Relaxed surfaces of Te24Er8Bi5Pb3 (Cm)

Miller indices refer to the conventional cell with roughly a = 15.0 Å, b = 8.6 Å, c = 21.1 Å, beta = 96.8°. A slab's termination, or an adsorbate's site, needn't be the most stable one. Unless it was free, the lattice is the bulk crystal's, which may come from another functional.

A (001) slab (5 Bi, 8 Er, 3 Pb and 24 Te atoms), relaxed in RPBE with the first 24 atoms held:
40
Lattice="8.6204 0 0 -4.3102 7.4769 0 0 0 33.4014" pbc="T T F"
Te 2.158 1.206 11.751
Te 6.462 1.206 11.751
Te 0 4.983 11.773
Te 4.31 4.982 11.777
Er 0 2.484 13.582
Er 4.31 2.48 13.598
Er -2.15 6.206 13.609
Er 2.15 6.206 13.609
Te 2.153 3.71 15.301
Te 6.468 3.71 15.301
Te 0 7.469 15.303
Te 4.31 7.47 15.266
Te 2.135 1.234 18.155
Te 6.486 1.234 18.155
Te 0 4.987 18.171
Te 4.31 5.01 18.167
Bi 0 2.465 19.871
Bi -2.177 6.248 19.879
Bi 2.177 6.248 19.879
Pb 4.31 2.49 19.984
Te 0 0.008 22.178
Te -2.131 3.755 22.217
Te 2.131 3.755 22.217
Te 0 7.457 22.224
Te 0 2.463 7.489
Te 4.31 2.463 7.483
Te -2.156 6.265 7.507
Te 2.156 6.265 7.507
Bi 0 0.049 9.196
Bi 4.31 0.051 9.192
Pb 2.158 3.712 9.338
Pb 6.463 3.712 9.338
Er 2.163 1.257 24.158
Er 6.457 1.257 24.158
Er 0 4.99 24.183
Er 4.31 4.98 24.153
Te 0 2.483 25.854
Te 4.31 2.501 25.853
Te -2.171 6.246 25.85
Te 2.171 6.246 25.85

A (001) slab with CO added as an adsorbate (5 Bi, 1 C, 8 Er, 1 O, 3 Pb and 24 Te atoms), relaxed in RPBE with the first 32 atoms held:
42
Lattice="8.6204 0 0 -4.3102 7.4769 0 0 0 33.4014" pbc="T T F"
Te 0 2.483 6.298
Te 4.31 2.501 6.299
Te -2.171 6.246 6.301
Te 2.171 6.246 6.301
Er 2.163 1.257 7.994
Er 6.457 1.257 7.994
Er 0 4.99 7.968
Er 4.31 4.98 7.999
Te -2.131 3.755 9.934
Te 2.131 3.755 9.934
Te 0 7.457 9.927
Te 0 0.008 9.973
Pb 4.31 2.49 12.167
Bi 0 2.465 12.28
Bi -2.177 6.248 12.273
Bi 2.177 6.248 12.273
Te 2.135 1.234 13.996
Te 6.486 1.234 13.996
Te 0 4.987 13.981
Te 4.31 5.01 13.985
Te 0 7.469 16.848
Te 2.153 3.71 16.851
Te 6.468 3.71 16.851
Te 4.31 7.47 16.885
Er -2.15 6.206 18.542
Er 2.15 6.206 18.542
Er 0 2.484 18.569
Er 4.31 2.48 18.554
Te 2.158 1.206 20.401
Te 6.462 1.206 20.401
Te 0 4.983 20.378
Te 4.31 4.982 20.375
Pb 2.157 3.709 22.836
Pb 6.463 3.709 22.837
Bi 0 0.052 22.988
Bi 4.31 0.053 22.991
Te 0 2.464 24.687
Te 4.309 2.464 24.691
Te -2.156 6.265 24.669
Te 2.156 6.264 24.668
C 6.353 0.537 29.125
O 6.148 1.658 29.076

A (001) slab with CO2H added as an adsorbate (5 Bi, 1 C, 8 Er, 1 H, 2 O, 3 Pb and 24 Te atoms), relaxed in RPBE with the first 32 atoms held:
44
Lattice="8.6204 0 0 -4.3102 7.4769 0 0 0 33.4014" pbc="T T F"
Te 0 2.463 6.239
Te 4.31 2.463 6.233
Te -2.156 6.265 6.257
Te 2.156 6.265 6.257
Bi 0 0.049 7.946
Bi 4.31 0.051 7.942
Pb 2.158 3.712 8.088
Pb 6.463 3.712 8.088
Te 2.158 1.206 10.501
Te 6.462 1.206 10.501
Te 0 4.983 10.523
Te 4.31 4.982 10.527
Er 0 2.484 12.332
Er 4.31 2.48 12.348
Er -2.15 6.206 12.359
Er 2.15 6.206 12.359
Te 4.31 7.47 14.016
Te 2.153 3.71 14.051
Te 6.468 3.71 14.051
Te 0 7.469 14.053
Te 2.135 1.234 16.905
Te 6.486 1.234 16.905
Te 0 4.987 16.921
Te 4.31 5.01 16.917
Bi 0 2.465 18.621
Bi -2.177 6.248 18.629
Bi 2.177 6.248 18.629
Pb 4.31 2.49 18.734
Te 0 0.008 20.928
Te -2.131 3.755 20.967
Te 2.131 3.755 20.967
Te 0 7.457 20.974
Er 2.173 1.355 22.838
Er 4.228 4.933 22.848
Er 6.454 1.246 22.895
Er 0.099 4.933 22.894
Te -2.161 6.255 24.49
Te 0.015 2.471 24.606
Te 4.307 2.505 24.583
Te 2.176 6.233 24.593
H 1.049 0.627 26.397
C -2.401 6.417 26.779
O 1.301 0.056 27.164
O -1.993 5.542 27.475

A (001) slab with CO2H added as an adsorbate (5 Bi, 1 C, 8 Er, 1 H, 2 O, 3 Pb and 24 Te atoms), relaxed in RPBE with the first 32 atoms held:
44
Lattice="8.6204 0 0 -4.3102 7.4769 0 0 0 33.4014" pbc="T T F"
Te 0 2.483 6.298
Te 4.31 2.501 6.299
Te -2.171 6.246 6.301
Te 2.171 6.246 6.301
Er 2.163 1.257 7.994
Er 6.457 1.257 7.994
Er 0 4.99 7.968
Er 4.31 4.98 7.999
Te -2.131 3.755 9.934
Te 2.131 3.755 9.934
Te 0 7.457 9.927
Te 0 0.008 9.973
Pb 4.31 2.49 12.167
Bi 0 2.465 12.28
Bi -2.177 6.248 12.273
Bi 2.177 6.248 12.273
Te 2.135 1.234 13.996
Te 6.486 1.234 13.996
Te 0 4.987 13.981
Te 4.31 5.01 13.985
Te 0 7.469 16.848
Te 2.153 3.71 16.851
Te 6.468 3.71 16.851
Te 4.31 7.47 16.885
Er -2.15 6.206 18.542
Er 2.15 6.206 18.542
Er 0 2.484 18.569
Er 4.31 2.48 18.554
Te 2.158 1.206 20.401
Te 6.462 1.206 20.401
Te 0 4.983 20.378
Te 4.31 4.982 20.375
Pb 6.311 3.792 22.553
Pb 2.205 3.725 22.721
Bi 4.301 0.03 22.842
Bi 4.293 7.464 22.872
Te -2.173 6.23 24.53
Te -0.031 2.508 24.614
Te 4.324 2.46 24.571
Te 2.148 6.262 24.575
H 2.306 2.078 26.292
C 0.459 1.707 26.719
O 1.747 1.786 27.057
O -0.426 1.315 27.418
